Relaxed crystal structures

Ca2Zn7 (R-3m), relaxed in r2SCAN:
{"group": "R-3m", "cell": {"a": 5.4, "c": 38.175}, "sites": [["Ca", "6c", 0, 0, 0.3491], ["Ca", "6c", 0, 0, 0.4468], ["Zn", "3a", 0, 0, 0], ["Zn", "6c", 0, 0, 0.112], ["Zn", "6c", 0, 0, 0.2208], ["Zn", "9d", 0.5, 0, 0.5], ["Zn", "18h", 0.1653, 0.8347, 0.724]]}

Mg2Zn7 (R-3m), relaxed in r2SCAN:
{"group": "R-3m", "cell": {"a": 5.125, "c": 37.786}, "sites": [["Mg", "6c", 0, 0, 0.3499], ["Mg", "6c", 0, 0, 0.4519], ["Zn", "3a", 0, 0, 0], ["Zn", "6c", 0, 0, 0.1107], ["Zn", "6c", 0, 0, 0.2227], ["Zn", "9d", 0.5, 0, 0.5], ["Zn", "18h", 0.165, 0.835, 0.7214]]}

Cd7Pb2 (R-3m), relaxed in r2SCAN:
{"group": "R-3m", "cell": {"a": 5.919, "c": 44.322}, "sites": [["Cd", "3a", 0, 0, 0], ["Cd", "6c", 0, 0, 0.1104], ["Cd", "6c", 0, 0, 0.223], ["Cd", "9d", 0.5, 0, 0.5], ["Cd", "18h", 0.1653, 0.8347, 0.7217], ["Pb", "6c", 0, 0, 0.3528], ["Pb", "6c", 0, 0, 0.4618]]}

Cs2K7 (R-3m), relaxed in r2SCAN:
{"group": "R-3m", "cell": {"a": 9.119, "c": 68.424}, "sites": [["Cs", "6c", 0, 0, 0.3485], ["Cs", "6c", 0, 0, 0.4416], ["K", "3a", 0, 0, 0], ["K", "6c", 0, 0, 0.1107], ["K", "6c", 0, 0, 0.2224], ["K", "9d", 0.5, 0, 0.5], ["K", "18h", 0.1654, 0.8346, 0.7217]]}

Ca2Al7 (R-3m), relaxed in r2SCAN:
{"group": "R-3m", "cell": {"a": 5.634, "c": 39.586}, "sites": [["Ca", "6c", 0, 0, 0.3496], ["Ca", "6c", 0, 0, 0.4473], ["Al", "3a", 0, 0, 0], ["Al", "6c", 0, 0, 0.1109], ["Al", "6c", 0, 0, 0.221], ["Al", "9d", 0.5, 0, 0.5], ["Al", "18h", 0.1641, 0.8359, 0.7234]]}

Sr2Mg7 (R-3m), relaxed in r2SCAN:
{"group": "R-3m", "cell": {"a": 6.318, "c": 45.428}, "sites": [["Sr", "6c", 0, 0, 0.3491], ["Sr", "6c", 0, 0, 0.4461], ["Mg", "3a", 0, 0, 0], ["Mg", "6c", 0, 0, 0.1119], ["Mg", "6c", 0, 0, 0.2214], ["Mg", "9d", 0.5, 0, 0.5], ["Mg", "18h", 0.1662, 0.8338, 0.7236]]}

Ca2Mg7 (R-3m), relaxed in r2SCAN:
{"group": "R-3m", "cell": {"a": 6.142, "c": 44.82}, "sites": [["Ca", "6c", 0, 0, 0.3486], ["Ca", "6c", 0, 0, 0.4439], ["Mg", "3a", 0, 0, 0], ["Mg", "6c", 0, 0, 0.1113], ["Mg", "6c", 0, 0, 0.222], ["Mg", "9d", 0.5, 0, 0.5], ["Mg", "18h", 0.1655, 0.8345, 0.7223]]}

Ca2Al7 (R-3m), relaxed in LDA:
{"group": "R-3m", "cell": {"a": 5.553, "c": 39.152}, "sites": [["Ca", "6c", 0, 0, 0.3496], ["Ca", "6c", 0, 0, 0.4473], ["Al", "3a", 0, 0, 0], ["Al", "6c", 0, 0, 0.1107], ["Al", "6c", 0, 0, 0.2213], ["Al", "9d", 0.5, 0, 0.5], ["Al", "18h", 0.1639, 0.8361, 0.7229]]}
